Relaxed point defects in ZrN2Zn (P3m1)

Each is one defect in a periodic cell, named by the atoms that it adds and removes. Nearby atoms may have rearranged, and its site needn't be the most stable one. Unless it was free, the lattice is the bulk crystal's, which may come from another functional.

One N vacancy (N31Zn16Zr16), relaxed in r2SCAN:
63
Lattice="1.6396 8.5195 -5.2743 1.6396 8.5195 5.2743 8.1979 -2.8398 5.2743" pbc="T T T"
Zr 1.644 8.522 -5.172
Zn 1.642 4.76 -2.262
Zn 3.377 7.67 -2.246
N 3.272 3.779 -1.284
N 1.646 6.645 -1.286
N 4.937 6.587 -1.286
Zr 6.536 11.346 0.044
Zr 1.65 2.841 0.088
Zr 4.914 2.837 0.094
Zr 3.282 5.691 0.061
Zr 6.562 5.661 0.059
Zr 4.997 8.467 0.143
Zr 8.225 8.508 0.079
Zr 3.273 11.454 0.143
Zr 4.922 14.229 0.079
N 1.639 4.743 1.049
N 3.279 7.594 1.033
N 4.885 10.393 1.026
N 8.186 10.413 1.049
N 6.552 13.242 1.049
N 3.277 1.892 1.079
N 4.912 4.734 1.055
N 8.202 4.735 1.056
N 6.587 7.553 1.082
N 9.846 7.577 1.077
N 3.276 13.288 1.082
N 4.926 16.098 1.077
Zn 4.913 -0.942 2.985
Zn 3.097 1.788 3.022
Zn 6.533 1.887 2.986
Zn 1.641 4.726 2.985
Zn 4.9 4.714 2.986
Zn 8.206 4.738 2.982
Zn 3.276 7.588 2.979
Zn 6.583 7.561 3.013
Zn 9.971 7.609 3.028
Zn 4.906 10.405 2.977
Zn 8.182 10.42 2.984
Zn 6.557 13.235 2.984
N 6.57 -1.891 3.989
N 4.895 0.932 4.005
N 8.191 0.947 3.995
N 3.255 3.773 4.005
N 6.549 3.781 3.987
N 1.647 6.635 3.989
N 4.916 6.62 3.995
N 8.217 6.622 3.988
N 3.282 9.468 3.997
N 6.548 9.464 3.99
N 9.812 9.502 3.989
N 8.187 12.299 3.985
Zr 8.181 2.82 5.348
Zr 6.533 5.675 5.348
Zr 8.209 8.517 5.335
Zr 9.824 11.372 5.334
Zr 9.774 5.643 5.355
Zr 4.925 8.528 5.362
N 8.196 4.732 6.335
N 6.567 7.567 6.323
N 9.856 7.562 6.308
N 8.195 10.406 6.33
Zn 8.211 4.741 8.272
Zn 9.85 7.563 8.253
